Relaxed structures from a DFT study of cyclo[CCH2CHCHCHCHCH2CH] adsorbed on Al-terminated θ-CuAl2(001)

They can include metastable forms and reference structures, such as a clean host or a free molecule. Learned potentials proposed many of the starting structures, and made any amorphous part.

A slab (Al64C8Cu24H9), relaxed in rev-vdW-DF2 with the first 48 atoms held:
105
Lattice="12.0884 0 0 0 12.0884 0 0 0 27.5" pbc="T T F"
Al 3.979 0.957 6
Al 10.023 0.957 6
Al 0.957 2.065 6
Al 7.001 2.065 6
Al 5.088 3.979 6
Al 11.132 3.979 6
Al 2.065 5.088 6
Al 8.11 5.088 6
Al 3.979 7.001 6
Al 10.023 7.001 6
Al 0.957 8.11 6
Al 7.001 8.11 6
Al 5.088 10.023 6
Al 11.132 10.023 6
Al 2.065 11.132 6
Al 8.11 11.132 6
Cu 0 0 7.218
Cu 6.044 0 7.218
Cu 3.022 3.022 7.218
Cu 9.066 3.022 7.218
Cu 0 6.044 7.218
Cu 6.044 6.044 7.218
Cu 3.022 9.066 7.218
Cu 9.066 9.066 7.218
Al 2.065 0.957 8.435
Al 8.11 0.957 8.435
Al 5.088 2.065 8.435
Al 11.132 2.065 8.435
Al 0.957 3.979 8.435
Al 7.001 3.979 8.435
Al 3.979 5.088 8.435
Al 10.023 5.088 8.435
Al 2.065 7.001 8.435
Al 8.11 7.001 8.435
Al 5.088 8.11 8.435
Al 11.132 8.11 8.435
Al 0.957 10.023 8.435
Al 7.001 10.023 8.435
Al 3.979 11.132 8.435
Al 10.023 11.132 8.435
Cu 0 0 9.653
Cu 6.044 0 9.653
Cu 3.022 3.022 9.653
Cu 9.066 3.022 9.653
Cu 0 6.044 9.653
Cu 6.044 6.044 9.653
Cu 3.022 9.066 9.653
Cu 9.066 9.066 9.653
Al 3.972 0.95 10.761
Al 10.001 0.968 10.804
Al 0.928 2.09 10.803
Al 11.117 3.971 10.818
Al 2.09 5.103 10.804
Al 3.992 6.988 10.8
Al 10.004 6.969 10.777
Al 6.982 8.107 10.817
Al 5.104 10.014 10.816
Al 11.134 10.02 10.842
Al 2.077 11.138 10.823
Al 8.118 11.16 10.811
Al 7.004 2.061 10.91
Al 5.087 3.981 10.933
Al 8.068 5.046 10.889
Al 0.964 8.106 10.854
Cu 0.008 0 12.122
Cu 6.106 0.015 12.141
Cu 9.007 3.05 12.143
Cu 2.994 3.08 12.098
Cu 0.049 6.043 12.124
Cu 6.054 6.008 12.13
Cu 3.027 9.073 12.137
Cu 9.062 9.098 12.116
Al 9.889 11.296 13.044
Al 2.085 0.964 13.088
Al 4.911 1.931 13.112
Al 11.087 2.063 13.136
Al 0.889 3.913 13.099
Al 10.06 5.108 13.124
Al 2.27 6.842 13.062
Al 8.193 6.973 13.068
Al 5.097 8.073 13.142
Al 11.104 8.081 13.125
Al 0.876 9.945 13.095
Al 6.944 9.967 13.105
Al 3.969 11.183 13.085
Al 8.086 1.128 13.512
Al 4.141 5.007 13.514
Al 7.077 4.1 13.562
C 5.705 2.884 14.598
C 4.966 4.101 15.148
C 7.382 4.99 15.429
C 7.765 1.649 15.517
H 7.736 6.031 15.479
H 5.736 0.963 15.676
C 6.274 1.931 15.674
C 8.679 2.749 15.847
H 4.088 3.803 15.763
C 8.506 4.116 15.836
H 8.072 0.73 16.047
C 5.951 4.926 16.019
H 9.691 2.427 16.124
H 9.42 4.672 16.09
H 5.585 5.959 16.156
H 6.093 2.367 16.676
H 6.003 4.487 17.034

A slab (Al64C8Cu24H9), relaxed in rev-vdW-DF2 with the first 48 atoms held:
105
Lattice="12.0884 0 0 0 12.0884 0 0 0 27.5" pbc="T T F"
Al 3.979 0.957 6
Al 10.023 0.957 6
Al 0.957 2.065 6
Al 7.001 2.065 6
Al 5.088 3.979 6
Al 11.132 3.979 6
Al 2.065 5.088 6
Al 8.11 5.088 6
Al 3.979 7.001 6
Al 10.023 7.001 6
Al 0.957 8.11 6
Al 7.001 8.11 6
Al 5.088 10.023 6
Al 11.132 10.023 6
Al 2.065 11.132 6
Al 8.11 11.132 6
Cu 0 0 7.218
Cu 6.044 0 7.218
Cu 3.022 3.022 7.218
Cu 9.066 3.022 7.218
Cu 0 6.044 7.218
Cu 6.044 6.044 7.218
Cu 3.022 9.066 7.218
Cu 9.066 9.066 7.218
Al 2.065 0.957 8.435
Al 8.11 0.957 8.435
Al 5.088 2.065 8.435
Al 11.132 2.065 8.435
Al 0.957 3.979 8.435
Al 7.001 3.979 8.435
Al 3.979 5.088 8.435
Al 10.023 5.088 8.435
Al 2.065 7.001 8.435
Al 8.11 7.001 8.435
Al 5.088 8.11 8.435
Al 11.132 8.11 8.435
Al 0.957 10.023 8.435
Al 7.001 10.023 8.435
Al 3.979 11.132 8.435
Al 10.023 11.132 8.435
Cu 0 0 9.653
Cu 6.044 0 9.653
Cu 3.022 3.022 9.653
Cu 9.066 3.022 9.653
Cu 0 6.044 9.653
Cu 6.044 6.044 9.653
Cu 3.022 9.066 9.653
Cu 9.066 9.066 9.653
Al 9.998 0.95 10.815
Al 0.939 2.095 10.819
Al 6.993 2.084 10.81
Al 5.109 3.971 10.809
Al 11.121 3.995 10.815
Al 2.074 5.094 10.818
Al 3.977 6.975 10.816
Al 9.989 6.968 10.846
Al 0.959 8.123 10.818
Al 7.023 8.094 10.822
Al 5.121 10.001 10.816
Al 11.147 10.025 10.816
Al 8.114 11.138 10.819
Al 2.088 11.153 10.802
Al 3.991 0.967 10.852
Al 8.096 5.072 10.924
Cu 6.036 0.001 12.13
Cu 12.073 0.025 12.118
Cu 3.025 3.013 12.131
Cu 9.051 3.027 12.108
Cu 6.059 6.025 12.115
Cu 12.077 6.067 12.133
Cu 3.046 9.047 12.119
Cu 9.09 9.059 12.13
Al 11.259 8.239 13.043
Al 2.089 0.915 13.095
Al 8.094 0.972 13.134
Al 11.145 2.116 13.1
Al 5.23 2.207 13.071
Al 0.932 3.97 13.113
Al 4.001 5.07 13.134
Al 2.137 6.932 13.091
Al 5.139 8.122 13.1
Al 6.991 9.998 13.115
Al 1.011 10.078 13.136
Al 3.942 11.147 13.098
Al 9.962 11.2 13.092
Al 10.093 5.023 13.19
Al 8.044 7.093 13.22
Al 7.092 4.048 13.431
C 8.934 5.895 14.593
C 7.909 4.871 15.091
H 10.693 7.007 15.295
H 8.421 4.033 15.612
H 6.499 6.417 15.656
C 9.715 6.661 15.697
H 9.257 8.825 15.802
H 5.932 4.774 16.022
C 6.82 5.434 16.05
C 9.017 7.862 16.269
H 9.95 5.947 16.509
C 8.193 7.865 17.337
C 7.225 5.578 17.487
H 7.856 8.833 17.727
H 6.992 4.729 18.138
C 7.769 6.673 18.057
H 7.877 6.689 19.148

A slab (Al64C8Cu24H9), relaxed in rev-vdW-DF2 with the first 48 atoms held:
105
Lattice="12.0884 0 0 0 12.0884 0 0 0 27.5" pbc="T T F"
Al 3.979 0.957 6
Al 10.023 0.957 6
Al 0.957 2.065 6
Al 7.001 2.065 6
Al 5.088 3.979 6
Al 11.132 3.979 6
Al 2.065 5.088 6
Al 8.11 5.088 6
Al 3.979 7.001 6
Al 10.023 7.001 6
Al 0.957 8.11 6
Al 7.001 8.11 6
Al 5.088 10.023 6
Al 11.132 10.023 6
Al 2.065 11.132 6
Al 8.11 11.132 6
Cu 0 0 7.218
Cu 6.044 0 7.218
Cu 3.022 3.022 7.218
Cu 9.066 3.022 7.218
Cu 0 6.044 7.218
Cu 6.044 6.044 7.218
Cu 3.022 9.066 7.218
Cu 9.066 9.066 7.218
Al 2.065 0.957 8.435
Al 8.11 0.957 8.435
Al 5.088 2.065 8.435
Al 11.132 2.065 8.435
Al 0.957 3.979 8.435
Al 7.001 3.979 8.435
Al 3.979 5.088 8.435
Al 10.023 5.088 8.435
Al 2.065 7.001 8.435
Al 8.11 7.001 8.435
Al 5.088 8.11 8.435
Al 11.132 8.11 8.435
Al 0.957 10.023 8.435
Al 7.001 10.023 8.435
Al 3.979 11.132 8.435
Al 10.023 11.132 8.435
Cu 0 0 9.653
Cu 6.044 0 9.653
Cu 3.022 3.022 9.653
Cu 9.066 3.022 9.653
Cu 0 6.044 9.653
Cu 6.044 6.044 9.653
Cu 3.022 9.066 9.653
Cu 9.066 9.066 9.653
Al 3.977 0.942 10.817
Al 10.024 0.928 10.785
Al 0.944 2.084 10.801
Al 5.092 3.967 10.833
Al 11.133 3.963 10.809
Al 2.056 5.101 10.828
Al 8.12 5.09 10.81
Al 3.943 6.997 10.817
Al 10.03 7.002 10.815
Al 0.911 8.136 10.848
Al 6.978 8.136 10.798
Al 5.088 10.026 10.819
Al 2.069 11.128 10.823
Al 8.135 11.118 10.795
Al 7.004 2.054 10.869
Al 11.121 10.025 10.881
Cu 0.023 0.016 12.067
Cu 6.1 0 12.147
Cu 3.017 3.031 12.125
Cu 9.047 2.95 12.143
Cu 6.005 6.042 12.117
Cu 12.066 6.047 12.146
Cu 9.089 9.043 12.118
Cu 2.984 9.076 12.139
Al 8.4 0.652 13.069
Al 2.11 0.921 13.084
Al 11.134 2.024 13.134
Al 5.103 2.085 13.123
Al 0.898 3.909 13.101
Al 6.95 3.948 13.115
Al 9.949 5.018 13.093
Al 3.855 5.192 13.083
Al 8.055 6.945 13.069
Al 5.123 8.172 13.084
Al 7.023 10.002 13.131
Al 3.981 11.163 13.123
Al 2.004 7.046 13.205
Al 0.928 10.014 13.163
Al 10.327 10.865 13.449
Al 10.703 7.648 13.451
C 11.686 9.945 14.706
C 11.109 8.595 15.166
H 0.056 11.921 15.488
H 1.469 6.421 15.642
H 10.113 8.768 15.633
H 3.299 7.901 15.717
C 1.248 7.478 15.84
C 0.056 10.868 15.845
C 2.308 8.328 15.917
C 11.937 7.834 16.227
C 2.337 9.693 16.419
H 11.392 6.918 16.509
C 1.413 10.683 16.475
H 11.386 10.867 16.659
H 3.303 9.943 16.874
H 1.736 11.572 17.031
H 12 8.462 17.139

A slab (Al64C8Cu24H9), relaxed in rev-vdW-DF2 with the first 48 atoms held:
105
Lattice="12.0884 0 0 0 12.0884 0 0 0 27.5" pbc="T T F"
Al 3.979 0.957 6
Al 10.023 0.957 6
Al 0.957 2.065 6
Al 7.001 2.065 6
Al 5.088 3.979 6
Al 11.132 3.979 6
Al 2.065 5.088 6
Al 8.11 5.088 6
Al 3.979 7.001 6
Al 10.023 7.001 6
Al 0.957 8.11 6
Al 7.001 8.11 6
Al 5.088 10.023 6
Al 11.132 10.023 6
Al 2.065 11.132 6
Al 8.11 11.132 6
Cu 0 0 7.218
Cu 6.044 0 7.218
Cu 3.022 3.022 7.218
Cu 9.066 3.022 7.218
Cu 0 6.044 7.218
Cu 6.044 6.044 7.218
Cu 3.022 9.066 7.218
Cu 9.066 9.066 7.218
Al 2.065 0.957 8.435
Al 8.11 0.957 8.435
Al 5.088 2.065 8.435
Al 11.132 2.065 8.435
Al 0.957 3.979 8.435
Al 7.001 3.979 8.435
Al 3.979 5.088 8.435
Al 10.023 5.088 8.435
Al 2.065 7.001 8.435
Al 8.11 7.001 8.435
Al 5.088 8.11 8.435
Al 11.132 8.11 8.435
Al 0.957 10.023 8.435
Al 7.001 10.023 8.435
Al 3.979 11.132 8.435
Al 10.023 11.132 8.435
Cu 0 0 9.653
Cu 6.044 0 9.653
Cu 3.022 3.022 9.653
Cu 9.066 3.022 9.653
Cu 0 6.044 9.653
Cu 6.044 6.044 9.653
Cu 3.022 9.066 9.653
Cu 9.066 9.066 9.653
Al 9.997 0.951 10.815
Al 0.942 2.09 10.821
Al 6.991 2.089 10.808
Al 5.106 3.976 10.806
Al 11.128 3.985 10.804
Al 2.074 5.09 10.817
Al 3.974 6.968 10.81
Al 9.983 6.969 10.837
Al 0.953 8.127 10.813
Al 7.04 8.08 10.841
Al 5.129 9.999 10.8
Al 11.139 10.029 10.816
Al 8.117 11.137 10.817
Al 2.086 11.153 10.801
Al 3.989 0.966 10.853
Al 8.084 5.074 10.927
Cu 6.035 0.017 12.127
Cu 12.07 0.029 12.12
Cu 3.022 3.008 12.129
Cu 9.034 3.033 12.11
Cu 6.067 6.041 12.133
Cu 12.082 6.07 12.123
Cu 3.029 9.05 12.11
Cu 9.078 9.043 12.148
Al 11.256 8.244 13.036
Al 2.098 0.902 13.093
Al 8.108 0.963 13.122
Al 11.133 2.125 13.099
Al 5.235 2.224 13.067
Al 0.924 3.969 13.109
Al 4.006 5.057 13.133
Al 10.039 5.088 13.097
Al 2.143 6.924 13.083
Al 5.129 8.161 13.052
Al 6.988 10.024 13.103
Al 1.006 10.084 13.136
Al 3.955 11.133 13.097
Al 9.97 11.185 13.101
Al 7.964 7.154 13.373
Al 7.069 4.087 13.476
C 8.976 5.902 14.602
C 8.032 4.804 15.116
H 10.791 6.968 15.179
H 8.625 3.931 15.47
C 9.878 6.543 15.666
H 5.324 6.351 15.766
C 6.368 6.478 16.078
H 6.114 8.557 16.054
C 6.832 7.743 16.209
C 7.168 5.248 16.332
H 10.302 5.749 16.32
H 6.501 4.418 16.622
C 9.367 7.648 16.55
C 8.135 8.171 16.714
H 10.171 8.146 17.108
H 7.844 5.439 17.188
H 8.083 9.072 17.337

A slab (Al64C8Cu24H9), relaxed in rev-vdW-DF2 with the first 48 atoms held:
105
Lattice="12.0884 0 0 0 12.0884 0 0 0 27.5" pbc="T T F"
Al 3.979 0.957 6
Al 10.023 0.957 6
Al 0.957 2.065 6
Al 7.001 2.065 6
Al 5.088 3.979 6
Al 11.132 3.979 6
Al 2.065 5.088 6
Al 8.11 5.088 6
Al 3.979 7.001 6
Al 10.023 7.001 6
Al 0.957 8.11 6
Al 7.001 8.11 6
Al 5.088 10.023 6
Al 11.132 10.023 6
Al 2.065 11.132 6
Al 8.11 11.132 6
Cu 0 0 7.218
Cu 6.044 0 7.218
Cu 3.022 3.022 7.218
Cu 9.066 3.022 7.218
Cu 0 6.044 7.218
Cu 6.044 6.044 7.218
Cu 3.022 9.066 7.218
Cu 9.066 9.066 7.218
Al 2.065 0.957 8.435
Al 8.11 0.957 8.435
Al 5.088 2.065 8.435
Al 11.132 2.065 8.435
Al 0.957 3.979 8.435
Al 7.001 3.979 8.435
Al 3.979 5.088 8.435
Al 10.023 5.088 8.435
Al 2.065 7.001 8.435
Al 8.11 7.001 8.435
Al 5.088 8.11 8.435
Al 11.132 8.11 8.435
Al 0.957 10.023 8.435
Al 7.001 10.023 8.435
Al 3.979 11.132 8.435
Al 10.023 11.132 8.435
Cu 0 0 9.653
Cu 6.044 0 9.653
Cu 3.022 3.022 9.653
Cu 9.066 3.022 9.653
Cu 0 6.044 9.653
Cu 6.044 6.044 9.653
Cu 3.022 9.066 9.653
Cu 9.066 9.066 9.653
Al 3.963 0.929 10.773
Al 10.035 0.932 10.783
Al 0.943 2.084 10.802
Al 11.137 3.97 10.802
Al 2.053 5.12 10.801
Al 8.104 5.079 10.815
Al 3.943 7.015 10.789
Al 10.022 6.995 10.795
Al 6.982 8.117 10.8
Al 5.085 9.994 10.803
Al 8.145 11.11 10.799
Al 7 2.054 10.865
Al 5.082 3.975 10.855
Al 0.926 8.116 10.903
Al 11.127 10.025 10.884
Al 2.027 11.095 10.861
Cu 0.033 0.013 12.1
Cu 9.043 2.958 12.144
Cu 3.021 3.063 12.126
Cu 5.99 6.036 12.132
Cu 12.084 6.059 12.134
Cu 9.087 9.044 12.122
Cu 6.136 12.064 12.128
Cu 2.918 9.093 12.154
Al 3.729 5.335 13.032
Al 8.433 0.639 13.062
Al 2.161 0.936 13.059
Al 5.063 2.007 13.133
Al 11.146 2.051 13.13
Al 0.907 3.943 13.105
Al 6.906 3.897 13.106
Al 9.963 5.028 13.087
Al 8.063 6.939 13.077
Al 6.924 9.895 13.084
Al 4.042 11.162 13.085
Al 4.965 8.096 13.174
Al 10.747 7.686 13.407
Al 1.842 7.224 13.519
Al 10.358 10.832 13.482
Al 1.164 10.322 13.583
C 11.579 9.904 14.772
C 11.17 8.498 15.176
C 1.513 7.495 15.556
C 1.696 10.844 15.611
H 10.201 8.52 15.722
H 2.103 11.837 15.835
H 1.829 6.488 15.881
C 2.6 8.427 15.9
C 2.66 9.803 15.923
C 0.189 10.738 15.883
H 11.878 11.768 15.908
C 0.072 7.715 16.051
H 3.554 7.935 16.128
H 3.663 10.196 16.137
H 11.72 6.718 16.234
H 12.078 10.3 16.879
H 0.134 8.193 17.05
